Relaxed point defects in Cs2RbGaO3 (C2/m)

Each is one defect in a periodic cell, named by the atoms that it adds and removes. Nearby atoms may have rearranged, and its site needn't be the most stable one. Unless it was free, the lattice is the bulk crystal's, which may come from another functional.

F in place of one O atom (Cs16FGa8O23Rb8, charge +1), loosely relaxed in r2SCAN:
56
Lattice="-5.7069 -5.9121 7.1607 -5.7069 5.9121 7.1607 -9.1106 -5.9121 -7.1516" pbc="T T T"
Cs -8.945 -5.904 -4.805
Rb -6.413 -3.414 -3.643
Cs -11.552 -5.883 -2.41
F -8.716 -4.397 -2.005
Ga -8.146 -6.047 -1.088
O -13.741 -5.907 -0.66
Cs -14.474 -9.051 -0.074
Cs -14.44 -2.803 -0.079
Cs -10.766 -3.086 -0.048
Cs -7.015 -2.665 -0.014
O -8.63 -5.9 0.709
O -4.949 0.013 0.744
O -12.295 -0.019 0.753
Ga -14.114 -5.932 1.231
Ga -10.414 0.016 1.212
Ga -3.075 0.025 1.224
O -13.513 -7.446 2.105
O -13.553 -4.409 2.106
O -6.203 -4.364 2.118
O -9.83 -1.497 2.092
O -2.476 -1.476 2.116
O -9.848 1.53 2.098
O -2.479 1.523 2.127
Cs -10.904 -5.898 2.465
Cs -7.193 0 2.538
Rb -15.925 -8.303 3.404
Rb -15.885 -3.419 3.505
Rb -12.155 -2.488 3.501
Rb -4.766 -2.495 3.543
Rb -4.774 2.535 3.522
Rb -8.481 -3.39 3.573
Cs -13.512 -5.909 4.723
Cs -9.792 0.002 4.766
O -14.469 -1.442 5.018
O -18.127 -7.437 5.119
O -10.75 -7.435 5.136
O -18.158 -4.379 5.142
O -10.785 -4.364 5.147
O -7.053 -1.528 5.151
O -7.057 1.53 5.18
Ga -17.597 -5.907 6.014
Ga -10.219 -5.894 6.012
Ga -6.508 -0.009 6.048
O -15.724 -5.898 6.485
O -8.354 -5.873 6.505
O -12.054 0.126 6.47
Cs -12.76 -3.255 7.144
Cs -16.485 -2.762 7.097
Cs -9.058 -2.738 7.116
Cs -9.037 2.793 7.087
O -6.887 -0.079 7.954
Ga -12.447 0.046 8.386
O -11.872 -1.484 9.21
Cs -9.245 0.071 9.594
Rb -14.166 -2.49 10.69
Cs -11.818 0.001 11.947

F in place of one O atom (Cs16FGa8O23Rb8, charge -1), relaxed in r2SCAN:
56
Lattice="-5.7069 -5.9121 7.1607 -5.7069 5.9121 7.1607 -9.1106 -5.9121 -7.1516" pbc="T T T"
Cs -8.898 -5.972 -4.682
Rb -6.536 -3.305 -3.608
Cs -11.467 -5.998 -2.359
F -8.661 -2.482 -2.109
Ga -8.079 -6.08 -1.2
O -13.781 -5.773 -0.783
Cs -10.617 -3.054 -0.258
Cs -14.462 -9.096 -0.094
Cs -14.364 -2.733 -0.085
Cs -6.906 -2.79 0.01
O -12.404 -0.069 0.695
O -8.592 -6.276 0.807
O -4.911 -0.014 0.795
Ga -14.096 -5.89 1.119
Ga -10.532 0.009 1.207
Ga -3.04 -0.022 1.281
O -13.387 -7.397 1.879
O -13.591 -4.385 2.042
O -9.895 -1.517 2.036
O -6.265 -4.536 2.168
O -2.473 -1.536 2.175
O -9.985 1.475 2.172
O -2.423 1.474 2.155
Cs -10.897 -5.831 2.449
Cs -7.306 0.012 2.485
Rb -16.003 -8.089 3.103
Rb -8.488 -3.388 3.524
Rb -12.152 -2.556 3.546
Rb -4.831 -2.497 3.492
Rb -15.894 -3.504 3.576
Rb -4.737 2.39 3.621
Cs -13.517 -5.848 4.79
Cs -9.92 0.025 4.771
O -18.127 -7.389 5.054
O -18.257 -4.337 5.115
O -7.066 -1.538 5.104
O -10.684 -7.454 5.171
O -10.648 -4.386 5.166
O -14.364 -1.835 5.181
O -7.151 1.527 5.155
Ga -17.642 -5.858 5.97
Ga -6.551 -0.002 5.991
Ga -10.165 -5.925 6.055
O -15.81 -5.714 6.505
O -8.307 -5.96 6.578
O -11.864 -0.409 6.695
Cs -9.1 -2.749 7.12
Cs -8.944 2.798 7.071
Cs -12.742 -3.221 7.175
Cs -16.42 -2.732 7.159
O -6.888 -0.123 7.901
Ga -12.478 -0.202 8.475
O -11.836 -1.63 9.477
Cs -9.353 0.079 9.578
Rb -14.241 -2.503 10.645
Cs -11.85 -0.041 11.939

F in place of one O atom (Cs16FGa8O23Rb8, atomic moments summing to 0.6 μB), loosely relaxed in r2SCAN:
56
Lattice="-5.7069 -5.9121 7.1607 -5.7069 5.9121 7.1607 -9.1106 -5.9121 -7.1516" pbc="T T T"
Cs -8.888 -5.813 -4.604
Rb -6.393 -3.324 -3.674
Cs -11.549 -6.018 -2.399
F -8.637 -2.967 -2.218
Ga -8.296 -6.167 -0.917
O -13.78 -5.729 -0.758
Cs -10.71 -3.024 -0.267
Cs -14.56 -9.079 -0.126
Cs -6.925 -2.775 0.034
Cs -14.429 -2.714 0.021
O -4.892 -0.108 0.769
O -12.358 -0.007 0.757
O -8.516 -6.559 0.963
Ga -14.089 -5.9 1.135
Ga -10.469 0.002 1.215
Ga -3.014 -0.032 1.238
O -13.386 -7.424 1.884
O -13.604 -4.418 2.11
O -9.883 -1.536 2.053
O -2.386 -1.541 2.103
O -6.306 -4.547 2.212
O -9.868 1.465 2.154
O -2.464 1.462 2.165
Cs -10.895 -5.773 2.441
Cs -7.241 0.001 2.512
Rb -16.018 -8.137 3.092
Rb -4.818 -2.506 3.435
Rb -12.172 -2.545 3.517
Rb -15.862 -3.464 3.606
Rb -8.488 -3.38 3.629
Rb -4.718 2.44 3.67
Cs -13.544 -6.057 4.745
Cs -9.87 -0.007 4.772
O -10.658 -7.426 5.095
O -18.151 -7.346 5.095
O -14.416 -1.648 5.117
O -7.051 -1.499 5.102
O -10.754 -4.369 5.196
O -18.251 -4.305 5.155
O -7.144 1.558 5.162
Ga -10.177 -5.911 6.03
Ga -17.651 -5.826 6.019
Ga -6.546 0.029 6.008
O -8.311 -5.859 6.523
O -15.789 -5.758 6.493
O -12.131 0.037 6.541
Cs -8.984 2.812 7.023
Cs -12.828 -3.353 7.132
Cs -16.541 -2.755 7.208
Cs -9.16 -2.738 7.2
O -6.878 -0.128 7.914
Ga -12.379 -0.18 8.444
O -11.554 -1.642 9.188
Cs -9.263 0.185 9.597
Rb -14.147 -2.469 10.553
Cs -11.811 -0.09 11.936
